Relaxed structures: amorphous SiO2/HfO2 with an oxide layer of 50% B and 50% Na

Each slab has the added oxide between SiO2 below and HfO2 above. Learned potentials melted, quenched and relaxed it. DFT then relaxed only its middle, for up to 12 steps.

A slab (B4Hf24Na4O104Si24), relaxed in r2SCAN:
160
Lattice="10.5 0 0 0 10.5 0 0 0 28" pbc="T T F"
O 1.267 0.123 5.052
O 6.557 0.323 5.246
O 2.345 2.781 5.224
O 0.49 7.967 5.156
O 9.202 10.196 5.293
O 3.813 0.568 5.364
O 9.549 5.747 5.545
Si 0.176 9.542 5.624
Si 2.338 1.19 5.681
O 1.743 5.409 5.709
O 5.148 8.707 5.653
O 7.135 4.186 5.87
O 4.388 4.452 5.937
Si 0.481 6.482 5.942
Si 5.132 10.328 5.909
O 7.004 6.656 5.965
Si 2.765 4.144 6.079
Si 8.097 5.47 6.245
Si 7.849 10.387 6.177
Si 6.256 7.944 6.584
Si 5.749 4.013 6.76
O 7.51 8.94 6.848
O 0.181 9.492 7.238
O 1.971 1.234 7.265
O 5.652 2.505 7.314
O 7.8 0.941 7.439
O 5.297 0.058 7.535
O 0.517 6.892 7.516
O 2.685 3.723 7.649
O 8.501 5.274 7.821
O 5.387 7.601 7.915
Si 6.307 1.23 8.086
O 5.978 4.854 8.151
Si 0.326 8.301 8.306
Si 2.272 2.344 8.395
Si 7.323 5.188 8.996
O 1.887 8.349 8.966
O 0.802 2.488 9.14
Si 5.613 7.564 9.49
O 3.344 2.09 9.575
O 9.854 8.436 9.554
O 6.31 1.143 9.675
O 6.815 6.515 9.836
O 7.761 4.12 10.102
O 4.121 7.208 10.057
O 5.976 9.005 10.063
Si 2.79 8.091 10.251
O 8.278 10.218 10.451
O 0.269 0.284 10.561
Si 0.4 1.926 10.611
Si 6.707 10.333 10.581
Si 9.698 9.556 10.761
Si 3.254 2.748 11.131
O 9.514 2.54 11.185
O 3.522 4.267 11.332
Si 8.212 3.442 11.52
O 1.696 2.245 11.559
O 2.478 8.665 11.625
O 4.321 1.833 11.999
O 6.257 0.109 12.084
O 6.892 2.672 12.086
Na 5.38 5.098 12.192
O 9.78 8.808 12.159
Na 1.776 0.138 12.396
Si 5.793 1.565 12.605
O 8.54 4.611 12.578
O 10.291 0.351 13.743
Si 10.066 9.294 13.747
B 8.671 4.851 13.936
Na 2.917 6.01 14.111
O 0.975 8.48 14.108
O 5.757 1.441 14.209
O 5.129 5.724 14.297
O 2.696 10.108 14.254
O 2.782 1.972 14.45
O 7.805 5.725 14.574
B 2.175 8.857 14.606
O 9.63 4.313 14.736
O 8.953 8.588 14.684
Na 0.248 2.261 14.757
B 3.142 0.706 14.926
B 3.239 3.105 15.123
O 7.253 3.316 15.159
Si 6.312 6.083 15.255
O 2.408 4.129 15.424
O 2.853 7.976 15.389
Si 5.958 2.469 15.455
O 4.517 3.212 15.626
O 6.506 7.571 15.816
O 3.774 0.622 16.098
Hf 8.514 4.358 16.476
Hf 8.3 8.162 16.48
O 6.487 5.246 16.771
O 9.277 2.397 16.938
O 9.089 6.284 16.89
O 6.299 1.877 16.96
O 9.402 9.887 16.988
O 1.275 6.023 17.212
O 1.435 9.524 17.237
O 6.923 9.635 17.25
Hf 2.51 7.724 17.343
O 1.751 2.394 17.41
Hf 8.135 0.796 17.548
Hf 2.548 4.423 17.489
O 3.832 6.2 17.681
Hf 2.747 0.492 17.783
O 3.838 9.05 18.07
O 9.474 4.313 18.443
O 4.221 3.919 18.507
Hf 5.58 5.752 18.58
Hf 10.322 6.175 18.643
Hf 0.106 2.558 18.678
O 9.279 7.933 18.698
Hf 0.006 9.535 18.731
Hf 5.613 9.518 18.732
Hf 5.519 2.469 18.813
O 4.307 0.869 18.927
O 9.428 0.854 19.063
O 6.292 7.608 19.105
O 6.817 0.777 19.237
O 6.697 4.149 19.224
O 1.408 4.249 19.192
O 1.35 7.749 19.169
O 1.386 0.689 19.285
O 0.225 2.471 20.86
O 5.471 2.477 20.866
O 0.217 5.975 20.864
O 5.469 5.971 20.851
O 0.218 9.465 20.866
O 5.472 9.466 20.859
O 2.749 2.469 21.059
O 7.998 2.473 21.054
O 2.743 5.971 21.052
O 7.996 5.973 21.063
O 2.746 9.469 21.054
O 7.997 9.474 21.067
Hf 1.634 0.719 21.345
Hf 6.885 0.723 21.35
Hf 1.633 4.22 21.343
Hf 6.882 4.224 21.344
Hf 1.628 7.72 21.348
Hf 6.884 7.722 21.344
Hf 4.218 2.47 22.448
Hf 9.469 2.473 22.443
Hf 4.219 5.97 22.436
Hf 4.218 9.468 22.441
Hf 9.467 5.972 22.451
Hf 9.47 9.472 22.453
O 0.262 0.722 22.816
O 5.511 0.72 22.817
O 0.262 4.224 22.816
O 5.512 4.227 22.816
O 0.261 7.723 22.826
O 5.511 7.717 22.812
O 3.071 0.718 22.872
O 8.322 0.729 22.878
O 3.071 4.222 22.869
O 8.32 4.221 22.873
O 3.071 7.72 22.868
O 8.319 7.723 22.878

A slab (B4Hf24Na4O104Si24), relaxed in r2SCAN:
160
Lattice="10.5 0 0 0 10.5 0 0 0 29" pbc="T T F"
O 7.506 3.908 5.414
O 5.923 6.235 5.604
O 10.264 2.8 5.691
Si 8.931 3.667 6.2
O 4.933 3.802 6.247
Si 6.281 4.722 6.175
O 3.517 6.931 6.233
O 5.306 8.948 6.246
O 1.143 0.468 6.322
O 2.437 2.69 6.328
O 4.754 1.205 6.539
O 9.44 5.187 6.51
Si 5.055 7.336 6.469
Si 0.943 2.064 6.607
O 1.452 8.335 6.728
Si 3.985 2.627 6.876
O 1.377 5.684 7.053
Si 2.263 7.018 7.236
Si 4.836 10.209 7.204
Si 1.723 9.815 7.306
O 8.547 2.899 7.583
O 3.308 9.922 7.632
O 6.855 5.044 7.664
Si 10.419 5.594 7.731
O 5.298 7.05 8.057
O 0.447 2.175 8.176
O 3.798 2.827 8.481
O 10.167 6.987 8.508
O 5.816 10.239 8.51
Si 6.586 6.3 8.649
O 7.691 7.498 8.714
O 1.031 9.946 8.728
Si 9.658 3 8.761
O 2.628 7.058 8.816
O 10.247 4.505 8.914
Si 9.081 7.591 9.538
Si 5.852 0.209 10.03
Si 3.931 2.617 10.103
O 6.498 5.658 10.108
O 9.623 9.006 10.063
O 5.248 1.689 10.227
O 8.88 2.765 10.156
Si 0.702 9.367 10.189
Si 2.642 6.977 10.433
O 7.329 0.134 10.708
O 2.619 1.959 10.832
O 1.525 8.093 10.784
O 8.846 6.718 10.875
O 4.175 7.299 10.862
O 4.944 9.725 10.924
O 4.205 3.96 10.966
O 1.006 0.016 11.238
O 2.315 5.632 11.337
Si 7.461 6.054 11.352
Si 8.442 3.24 11.663
Si 2.06 0.958 12.007
O 7.89 4.693 12.04
Si 7.453 0.681 12.241
O 7.25 2.283 12.185
Si 3.438 4.741 12.186
O 6.579 7.09 12.223
Si 4.954 7.18 12.279
O 9.754 3.011 12.549
Si 4.75 9.946 12.52
O 3.384 0.273 12.651
O 8.94 0.466 12.873
O 4.428 5.811 12.948
O 6.15 0.122 13.08
O 1.068 1.415 13.217
O 4.602 8.476 13.185
Si 9.974 1.661 13.411
O 3.023 3.764 13.391
B 3.483 3.262 14.665
O 3.243 1.907 14.765
O 9.587 1.926 14.944
O 2.411 10.257 15.154
B 3.464 0.653 15.335
B 9.475 3.232 15.627
O 4.036 4 15.63
Na 1.18 1.635 15.807
Na 6.468 1.591 15.759
Na 4.625 6.337 15.791
B 2.379 8.996 15.792
O 8.203 3.655 15.853
O 0.188 3.831 15.87
O 4.543 0.346 16.04
Na 10.419 6.402 15.964
O 3.517 8.332 16.144
O 1.133 8.502 16.09
O 2.398 2.601 17.578
O 5.97 2.751 17.615
O 5.878 5.264 17.597
O 9.352 7.927 17.643
O 6.107 8.035 17.561
O 6.289 0.043 17.73
O 2.429 5.212 17.662
Hf 4.492 9.389 17.663
O 9.433 10.457 17.709
O 9.491 2.689 17.812
Hf 4.18 3.832 17.825
O 9.492 5.234 17.755
O 2.406 10.187 17.838
Hf 7.734 3.89 17.917
Hf 0.541 9.199 17.94
Hf 0.706 3.858 17.999
Hf 7.759 9.136 18.181
O 4.046 7.667 18.938
Hf 5.911 6.564 19.115
O 0.873 7.618 19.128
Hf 2.472 1.232 19.198
Hf 5.981 1.379 19.237
Hf 9.442 6.533 19.219
Hf 9.479 1.313 19.276
Hf 2.513 6.407 19.259
O 4.181 2.434 19.354
O 0.777 2.399 19.488
O 7.702 2.461 19.456
O 4.231 5.133 19.626
O 7.681 5.175 19.595
O 7.675 7.674 19.554
O 4.336 10.404 19.561
O 0.711 5.128 19.686
O 0.653 10.377 19.692
O 7.785 10.409 19.759
O 2.476 1.04 21.348
O 5.976 1.044 21.348
O 9.477 1.039 21.349
O 2.475 6.288 21.332
O 5.972 6.292 21.331
O 9.479 6.288 21.335
O 2.476 3.758 21.532
O 5.977 3.763 21.535
O 9.48 3.758 21.53
O 2.475 9.013 21.539
O 5.977 9.017 21.542
O 9.475 9.012 21.539
Hf 0.728 4.875 21.814
Hf 4.226 4.874 21.813
Hf 7.729 4.874 21.811
Hf 0.726 10.127 21.831
Hf 4.226 10.127 21.83
Hf 7.727 10.128 21.832
Hf 2.476 2.29 22.93
Hf 5.978 2.292 22.93
Hf 9.478 2.292 22.929
Hf 2.475 7.534 22.921
Hf 5.975 7.534 22.921
Hf 9.475 7.536 22.922
O 0.729 0.993 23.307
O 4.227 0.993 23.305
O 7.727 0.995 23.307
O 0.726 3.437 23.348
O 4.225 3.435 23.346
O 7.729 3.437 23.345
O 0.729 6.238 23.291
O 4.224 6.237 23.289
O 7.724 6.24 23.285
O 0.724 8.68 23.352
O 4.224 8.678 23.35
O 7.726 8.68 23.354

A slab (B4Hf24Na4O104Si24), relaxed in r2SCAN:
160
Lattice="10.5 0 0 0 10.5 0 0 0 28" pbc="T T F"
O 0.204 5.249 5.077
O 2.096 7.242 5.211
O 9.776 2.42 5.332
O 10 7.893 5.433
O 7.37 8.236 5.416
O 7.091 1.838 5.478
O 4.869 7.239 5.547
O 8.949 10.359 5.541
Si 0.604 6.722 5.698
Si 10.411 3.842 5.914
Si 8.625 1.405 5.964
Si 8.78 8.806 6.014
O 4.255 3.054 6.082
Si 3.409 7.758 6.055
O 3.461 9.398 6.08
Si 6.324 7.329 6.268
Si 5.748 2.313 6.365
O 1.421 3.504 6.497
O 7.015 5.874 6.457
O 9.135 4.276 6.827
O 5.224 0.851 6.886
Si 2.862 2.906 7.004
Si 3.783 0.12 7.111
O 2.651 1.291 7.073
O 6.499 3.457 7.237
Si 7.624 4.631 7.281
O 0.657 6.54 7.315
O 3.221 7.095 7.533
O 8.755 1.414 7.607
O 6.136 8.044 7.732
O 8.639 8.682 7.663
Si 1.826 6.92 8.357
O 3.176 3.6 8.462
Si 7.291 8.768 8.622
O 3.758 9.966 8.572
O 7.843 4.937 8.845
O 7.026 10.352 8.87
Si 8.163 0.996 9.054
O 1.681 8.332 9.139
Na 5.179 5.464 9.351
O 1.97 5.732 9.421
O 7.502 2.346 9.711
Si 2.61 9.558 9.702
O 9.365 0.421 9.944
Si 2.616 4.288 9.85
O 7.536 7.966 9.973
O 1.502 0.212 10.052
Si 7.941 3.871 10.094
O 1.403 3.344 10.33
O 9.425 3.852 10.661
O 5.12 7.013 10.784
Si 0.142 0.34 10.937
O 3.78 4.409 10.885
O 3.384 9.214 11.065
O 6.889 4.414 11.199
Si 6.423 7.78 11.175
Si 0.233 3.27 11.401
O 6.065 9.346 11.578
O 0.109 1.715 11.816
Na 5.041 2.884 11.843
O 0.014 9.611 11.966
Si 4.55 9.563 12.149
O 7.226 6.89 12.311
O 4.308 0.678 12.498
Si 7.084 5.312 12.591
Na 3.814 6.206 12.558
O 0.493 4.171 12.727
O 8.456 4.772 13.221
B 10.187 9.265 13.251
O 4.499 8.579 13.437
O 5.835 4.885 13.502
Si 9.949 4.915 13.759
O 10.275 6.502 13.862
O 9.038 9.416 13.861
B 0.918 7.247 14.031
O 0.786 8.662 13.985
Si 4.053 1.082 14.102
O 2.113 6.73 14.229
O 4.182 2.731 14.275
O 2.553 0.608 14.516
O 6.62 2.834 14.5
O 5.21 0.285 14.837
B 7.372 1.885 14.84
Na 1.875 3.146 14.84
Si 5.218 4.019 14.831
O 4.004 5.143 15.005
O 8.251 1.046 15.129
O 10.089 4.009 15.09
O 7.318 7.785 15.26
Hf 5.407 8.816 15.269
Hf 8.493 9.486 15.826
Hf 1.815 9.653 15.768
Hf 2.922 6.341 16.123
O 3.505 8.585 16.061
B 9.63 4.141 16.41
O 5.794 4.233 16.408
O 10.362 9.997 16.393
O 1.76 4.786 16.473
O 6.68 9.893 16.524
O 8.673 5.081 16.663
O 1.236 7.691 16.712
O 5.447 7.379 16.807
Hf 7.309 6.516 16.95
O 1.895 0.617 17.151
O 10.222 3.343 17.349
O 4.73 0.934 17.491
O 8.734 7.854 17.468
O 8.52 0.619 17.877
O 3.606 6.061 18.108
Hf 6.532 0.533 18.207
Hf 10.437 0.708 18.167
Hf 1.473 4.093 18.247
O 3.374 3.193 18.308
Hf 5.154 4.135 18.34
Hf 0.058 7.651 18.286
Hf 3.209 0.906 18.627
Hf 4.503 7.894 18.56
O 6.322 5.87 18.769
O 3.312 9.4 18.833
O 6.256 2.528 18.926
O 0.816 5.902 18.927
O 0.569 9.454 18.948
O 1.187 2.142 19.009
O 6.118 9.25 18.998
O 4.878 0.648 20.572
O 10.13 0.649 20.57
O 4.878 4.148 20.573
O 10.129 4.147 20.568
O 4.879 7.647 20.569
O 10.128 7.653 20.569
O 7.407 0.645 20.77
O 2.158 0.652 20.765
O 7.405 4.144 20.767
O 2.157 4.151 20.767
O 7.406 7.649 20.768
O 2.156 7.653 20.762
Hf 1.043 2.401 21.053
Hf 6.292 2.395 21.056
Hf 1.043 5.902 21.05
Hf 6.293 5.896 21.055
Hf 1.04 9.402 21.051
Hf 6.292 9.397 21.056
Hf 3.626 0.649 22.156
Hf 8.88 0.647 22.158
Hf 3.629 4.15 22.158
Hf 8.88 4.146 22.154
Hf 8.879 7.649 22.156
Hf 3.626 7.65 22.153
O 4.923 2.397 22.53
O 10.174 2.401 22.526
O 4.925 5.901 22.529
O 10.175 5.901 22.523
O 4.917 9.397 22.524
O 10.17 9.402 22.526
O 2.481 2.401 22.582
O 7.732 2.398 22.583
O 2.483 5.902 22.577
O 7.734 5.896 22.578
O 2.476 9.401 22.581
O 7.728 9.398 22.589

A slab (B4Hf24Na4O104Si24), relaxed in r2SCAN:
160
Lattice="10.5 0 0 0 10.5 0 0 0 28" pbc="T T F"
O 7.592 0.254 5.116
O 5.003 0.852 5.106
O 8.409 8.034 5.121
O 10.147 10.115 5.342
O 2.281 0.068 5.393
O 7.334 5.437 5.493
O 4.732 4.597 5.556
Si 8.635 9.6 5.644
O 6.743 2.852 5.662
Si 6.46 1.243 5.776
O 2.041 4.934 5.83
Si 3.574 0.929 5.905
O 3.147 2.494 5.859
O 9.927 5.965 5.926
Si 8.407 6.592 5.952
Si 6.264 4.363 6.112
Si 3.355 4.049 6.245
Si 0.918 10.482 6.291
Si 0.693 5.272 6.697
O 0.814 1.424 7.013
O 8.428 9.501 7.253
O 3.861 0.274 7.38
O 6.341 0.931 7.369
O 0.218 3.897 7.362
O 7.872 6.981 7.444
O 0.94 9.397 7.495
O 5.873 8.886 7.56
O 6.105 4.55 7.743
O 3.555 4.084 7.87
O 1.153 6.205 7.925
Si 7.405 8.448 7.948
Si 5.293 10.36 8.021
Si 0.314 2.493 8.103
O 9.287 2.164 8.496
Si 4.897 4.13 8.784
Si 0.703 9.318 9.065
O 10.043 10.349 9.441
O 1.191 2.674 9.473
O 5.38 2.686 9.455
Si 0.805 6.481 9.511
O 0.076 7.913 9.453
O 7.532 8.805 9.489
O 4.755 10.396 9.567
Si 9.132 1.145 9.761
O 2.177 9.41 9.771
O 7.545 0.994 9.983
O 4.657 5.066 10.052
O 10.173 5.586 10.274
Si 3.341 10.32 10.433
Si 6.43 2.056 10.545
O 5.575 7.349 10.549
O 2.033 6.573 10.578
Si 6.951 8.127 10.813
O 2.448 1.091 10.923
Si 1.093 2.017 10.984
O 7.946 6.904 11.032
O 9.991 1.633 11.068
O 7.35 3.25 11.116
Si 5.165 5.97 11.29
Si 9.312 6.246 11.505
O 5.653 1.266 11.736
O 3.974 9.713 11.814
O 6.683 9.286 11.893
O 2.287 4.48 12.043
Si 2.429 6.092 12.105
O 10.089 7.459 12.245
O 6.218 5.214 12.26
O 3.991 6.426 12.286
Si 5.46 10.257 12.342
Si 7.467 4.18 12.434
O 8.892 4.978 12.43
O 1.158 2.568 12.525
B 1.732 3.713 13.031
Na 1.99 9.146 13.129
B 9.56 8.191 13.326
O 1.721 6.672 13.427
O 7.518 3.265 13.756
O 10.272 9.27 13.777
O 8.398 7.75 13.883
O 5.372 10.277 13.927
Na 9.922 2.673 14.288
O 1.619 4.044 14.327
O 2.583 0.498 14.531
Hf 1.107 5.857 15.248
O 5.243 2.397 15.347
O 6.647 5.479 15.284
Hf 4.39 0.651 15.376
O 9.753 4.818 15.467
B 1.872 1.106 15.558
Hf 6.753 3.564 15.586
Hf 8.291 6.635 15.575
O 10.32 7.378 15.645
O 0.548 0.924 15.681
Hf 10.356 9.488 15.843
Na 4.966 7.224 16.016
O 2.655 6.84 16.191
O 2.698 1.746 16.502
O 4.343 9.633 16.633
O 8.736 9.998 16.649
O 8.206 2.823 16.792
O 7.23 7.829 16.783
O 1.006 8.949 17.446
Hf 9.782 4.218 17.479
O 0.888 5.496 17.501
O 8.487 5.8 17.465
O 5.759 3.459 17.829
Hf 1.878 7.255 17.916
O 0.597 2.752 18.124
O 5.326 5.756 18.063
B 4.918 4.487 18.217
O 6.162 0.576 18.306
Hf 7.69 9.61 18.303
Hf 2.463 2.562 18.402
Hf 7.347 2.349 18.621
Hf 7.082 6.671 18.571
Hf 4.524 9.704 18.562
O 3.656 4.189 18.775
O 6.018 8.42 18.822
O 3.303 0.854 19.049
O 3.359 8.046 18.997
Na 0.506 10.485 19.01
O 8.654 0.837 19.071
O 8.559 3.997 19.114
O 8.623 8.005 19.122
O 2.066 2.653 20.7
O 7.314 2.656 20.711
O 2.063 6.157 20.704
O 7.31 6.159 20.717
O 2.061 9.648 20.7
O 7.309 9.652 20.713
O 4.594 2.652 20.901
O 9.841 2.654 20.905
O 4.593 6.152 20.898
O 9.839 6.154 20.905
O 4.59 9.65 20.906
O 9.837 9.649 20.909
Hf 3.481 0.9 21.183
Hf 8.729 0.901 21.195
Hf 3.479 4.401 21.183
Hf 8.727 4.402 21.198
Hf 3.476 7.9 21.186
Hf 8.723 7.902 21.199
Hf 0.819 2.65 22.288
Hf 6.064 2.651 22.295
Hf 0.814 6.15 22.291
Hf 6.058 6.151 22.298
Hf 0.817 9.648 22.29
Hf 6.062 9.65 22.298
O 2.112 0.898 22.654
O 4.917 0.902 22.717
O 7.359 0.903 22.666
O 10.172 0.902 22.718
O 2.112 4.397 22.657
O 4.916 4.404 22.715
O 7.359 4.399 22.672
O 10.171 4.404 22.719
O 2.112 7.903 22.664
O 4.915 7.898 22.717
O 7.359 7.906 22.678
O 10.17 7.899 22.722

A slab (B4Hf24Na4O104Si24), relaxed in r2SCAN:
160
Lattice="10.5 0 0 0 10.5 0 0 0 29" pbc="T T F"
O 1.678 7.81 5.423
O 2.26 10.498 5.655
O 1.025 2.388 5.865
O 1.518 5.007 5.92
O 9.948 6.637 5.888
O 4.038 8.484 6.075
O 7.526 5.428 6.194
Si 1.042 6.544 6.204
Si 2.509 8.99 6.181
Si 2.102 1.363 6.531
O 3.497 2.172 6.521
O 5.747 3.474 6.595
Si 0.705 3.779 6.64
O 9.637 4.157 6.614
O 5.216 6.1 6.555
O 5.687 0.768 6.681
Si 9.001 5.64 6.742
Si 6.244 4.941 7.041
Si 4.978 2.168 7.135
Si 4.938 7.596 7.083
O 6.199 8.6 7.355
O 2.074 9.091 7.733
O 1.365 6.654 7.803
Si 6.011 10.142 7.822
O 1.629 1.094 8.079
O 0.963 3.523 8.242
O 8.922 6.267 8.234
O 7.383 0.137 8.49
O 9.574 1.588 8.539
O 4.189 7.248 8.451
O 6.573 4.87 8.648
Si 1.471 7.997 8.729
O 4.911 2.234 8.778
O 4.709 10.22 8.848
Si 0.591 2.062 8.882
O 10.448 8.305 9.156
O 7.366 2.517 9.325
Si 8.236 1.189 9.358
Si 9.22 7.317 9.479
Si 4.646 1.028 9.841
Si 6.863 3.896 9.919
Si 3.826 7.035 10.011
O 2.346 7.756 10.067
O 8.307 8.509 10.106
Na 1.139 4.819 10.381
O 3.448 5.464 10.383
O 0.613 2.115 10.504
O 3.217 1.277 10.55
O 8.321 0.548 10.808
O 5.51 3.86 10.78
O 8.131 4.296 10.833
O 9.58 6.361 10.761
O 4.984 7.495 10.99
O 5.693 1.001 11.067
Si 8.895 9.591 11.23
O 10.462 10.076 11.439
Si 4.311 4.623 11.519
Si 8.397 5.639 11.675
O 7.035 6.429 11.737
Si 0.204 1.185 11.894
Si 3.047 1.849 12.067
O 3.232 3.492 12.056
B 5.695 6.894 12.139
O 4.884 5.672 12.61
O 8.31 8.999 12.6
O 1.677 1.255 12.65
Si 5.711 1.301 12.705
O 9.689 1.79 12.89
O 4.102 1.187 13.093
O 9.142 5.305 13.073
O 5.853 7.874 13.181
O 6.303 2.638 13.255
O 6.386 0.014 13.42
Si 6.949 9.005 13.493
Na 8.065 1.739 14.306
Na 5.769 4.438 14.479
Na 2.292 0.032 14.626
Si 9.521 5.042 14.6
O 7.467 8.843 15.011
O 0.628 5.06 15.059
O 9.173 3.545 15.15
O 8.991 6.235 15.563
O 1.25 8.078 15.849
Hf 0.411 3.248 16.119
O 6.245 6.101 16.068
O 1.58 1.63 16.191
Hf 7.533 7.627 16.466
B 2.316 7.941 16.69
Hf 0.269 6.559 16.816
O 2.59 6.602 17.018
O 7.913 0.685 17.242
B 6.334 5.34 17.192
O 6.363 3.991 17.261
O 2.86 9.046 17.297
O 9.295 7.77 17.441
B 9.215 0.791 17.524
O 9.909 2.038 17.542
O 0.09 4.546 17.621
O 6.662 8.772 17.9
O 10.064 10.244 17.851
Hf 1.367 0.786 18.039
O 3.081 3.995 17.996
O 6.571 6.006 18.41
O 3.287 0.806 18.611
O 0.898 7.173 18.759
Hf 2.836 5.783 18.9
Hf 6.904 0.637 18.993
O 5.455 2.139 19.248
Hf 6.663 3.858 19.293
O 4.178 7.361 19.287
Hf 9.892 8.525 19.295
Hf 3.348 9.233 19.268
O 1.287 2.239 19.367
O 8.068 2.3 19.351
Hf 3.467 2.745 19.435
Hf 10.049 3.485 19.35
Hf 6.429 7.766 19.557
O 1.387 9.804 19.727
O 5.204 9.856 19.822
O 4.706 4.615 19.875
O 8.5 4.689 19.856
O 1.377 4.787 19.924
O 8.341 7.47 19.86
O 8.332 10.082 19.875
O 3.139 3.466 21.485
O 6.642 3.466 21.486
O 10.142 3.467 21.488
O 3.141 8.716 21.474
O 6.638 8.718 21.474
O 10.142 8.721 21.473
O 3.14 0.742 21.669
O 6.641 0.743 21.672
O 10.14 0.747 21.67
O 3.141 5.99 21.68
O 6.642 5.99 21.678
O 10.141 5.993 21.668
Hf 1.39 4.875 21.969
Hf 4.891 4.876 21.97
Hf 8.392 4.875 21.97
Hf 1.39 10.128 21.956
Hf 4.889 10.126 21.954
Hf 8.391 10.129 21.955
Hf 3.141 2.208 23.064
Hf 6.641 2.208 23.066
Hf 10.141 2.209 23.068
Hf 3.141 7.464 23.061
Hf 6.642 7.465 23.061
Hf 10.142 7.463 23.055
O 1.392 3.502 23.441
O 4.889 3.501 23.439
O 8.39 3.501 23.442
O 1.389 8.754 23.427
O 4.889 8.755 23.428
O 8.387 8.754 23.424
O 1.39 1.059 23.487
O 4.889 1.059 23.485
O 8.39 1.059 23.489
O 1.386 6.314 23.49
O 4.891 6.314 23.493
O 8.394 6.315 23.49

A slab (B4Hf24Na4O104Si24), relaxed in r2SCAN:
160
Lattice="10.5 0 0 0 10.5 0 0 0 28" pbc="T T F"
O 0.426 2.668 5.092
O 3.056 2.138 5.214
O 5.72 2.302 5.157
O 8.345 2.953 5.245
O 6.562 4.777 5.723
Si 6.883 3.196 5.852
Si 4.426 1.811 6.005
Si 1.737 2.535 6.048
Si 9.728 3.36 5.953
O 4.343 6.039 6.047
O 10.031 4.957 6.078
O 3.531 8.483 6.125
O 1.696 6.511 6.226
O 4.562 0.267 6.381
Si 3.181 6.99 6.627
O 1.871 3.975 6.816
Si 5.746 5.693 6.772
Si 0.891 5.282 6.918
O 1.403 1.349 7.124
Si 4.098 9.515 7.248
O 6.633 6.939 7.26
O 4.299 2.592 7.428
O 6.863 2.815 7.447
O 9.836 2.84 7.507
O 9.449 0.381 7.982
Si 0.095 1.511 8.08
O 5.412 4.876 8.133
O 5.341 8.984 8.137
Si 5.512 3.273 8.247
O 3.284 7.019 8.262
O 7.892 8.933 8.309
O 2.936 9.624 8.4
O 0.522 5.616 8.456
Si 6.588 8.017 8.464
Si 8.589 10.159 9.153
Si 2.873 8.147 9.305
O 0.68 1.562 9.566
O 1.351 7.851 9.72
O 7.694 0.814 9.843
O 5.178 2.993 9.78
Si 0.467 6.464 9.858
Na 3.958 0.853 10.023
O 6.428 7.455 9.958
O 9.494 9.518 10.329
O 9.531 6.965 10.455
O 3.889 7.744 10.509
O 5.52 5.343 11.033
O 1.116 5.484 10.959
Si 5.272 6.96 10.982
Si 0.972 1.771 11.129
Si 5.655 3.712 11.186
Si 7.01 1.232 11.311
O 2.581 2.155 11.285
O 5.566 0.651 11.377
O 7.052 2.936 11.449
Si 9.488 8.32 11.425
O 0.117 3.075 11.564
O 0.846 0.467 12.021
Si 0.699 4.472 12.146
O 4.623 3.397 12.371
O 0.285 8.244 12.387
O 7.998 0.678 12.504
O 5.398 7.49 12.512
O 8.234 8.533 12.456
Si 3.146 2.889 12.635
O 3.562 9.509 12.689
O 2.112 4.115 12.869
O 10.062 5.185 13.085
Hf 1.625 9.487 13.142
Si 4.868 8.822 13.338
Si 7.79 9.843 13.405
O 6.193 9.643 13.715
O 3.174 1.942 13.948
B 9.363 4.544 14.108
O 9.739 3.217 14.29
Na 6.422 6.41 14.507
O 2.071 8.01 14.529
O 1.442 0.076 14.82
Na 0.06 6.943 14.818
O 4.418 8.282 14.844
O 8.564 9.913 14.809
O 4.435 5.088 14.935
O 8.553 5.22 14.931
B 3.174 5.203 15.026
Si 2.228 1.456 15.163
O 1.904 5.233 15.159
B 3.117 8.261 15.336
O 1.154 2.592 15.526
B 10.343 2.952 15.474
O 2.979 0.975 16.515
O 2.955 8.689 16.65
O 9.764 3.269 16.665
Na 4.996 10.005 16.679
O 6.649 6.108 16.772
O 10.318 8.618 16.826
O 6.905 8.856 16.829
O 6.67 3.565 16.917
Hf 8.626 9.854 16.885
O 10.27 0.685 16.952
O 3.288 3.618 17.038
O 10.289 5.819 16.963
O 3.32 6.137 17.015
Hf 8.336 4.899 17.087
Hf 1.4 10.069 17.227
Hf 5.001 4.903 17.262
Hf 1.625 4.975 17.31
O 8.151 1.018 18.063
O 5.045 1.165 18.205
Hf 6.703 7.583 18.347
Hf 10.158 2.126 18.409
Hf 3.321 2.151 18.377
Hf 10.209 7.345 18.437
Hf 6.668 2.27 18.451
Hf 3.348 7.546 18.468
O 1.555 1.049 18.641
O 8.415 6.324 18.557
O 5.053 6.306 18.725
O 1.257 3.576 18.75
O 8.523 3.561 18.84
O 1.537 6.361 18.75
O 4.939 8.81 18.847
O 8.593 8.845 18.819
O 4.98 3.625 18.923
O 1.524 8.871 18.856
O 3.227 2.447 20.524
O 6.735 2.444 20.527
O 10.225 2.447 20.527
O 3.226 7.699 20.517
O 6.73 7.694 20.519
O 10.225 7.698 20.516
O 3.224 4.971 20.72
O 6.727 4.971 20.719
O 10.223 4.972 20.719
O 3.229 10.225 20.713
O 6.728 10.222 20.708
O 10.225 10.225 20.711
Hf 1.473 3.857 21.01
Hf 4.976 3.859 21.011
Hf 8.475 3.854 21.014
Hf 1.475 9.11 20.997
Hf 4.977 9.108 21
Hf 8.476 9.104 20.997
Hf 3.228 1.194 22.106
Hf 6.729 1.187 22.106
Hf 10.225 1.19 22.106
Hf 3.223 6.447 22.103
Hf 6.726 6.444 22.105
Hf 10.224 6.446 22.103
O 1.476 0.043 22.525
O 4.98 0.043 22.529
O 8.474 0.038 22.527
O 1.477 2.484 22.481
O 4.975 2.485 22.48
O 8.476 2.481 22.489
O 1.473 5.297 22.534
O 4.975 5.299 22.533
O 8.473 5.295 22.536
O 1.472 7.738 22.469
O 4.972 7.739 22.475
O 8.476 7.736 22.475
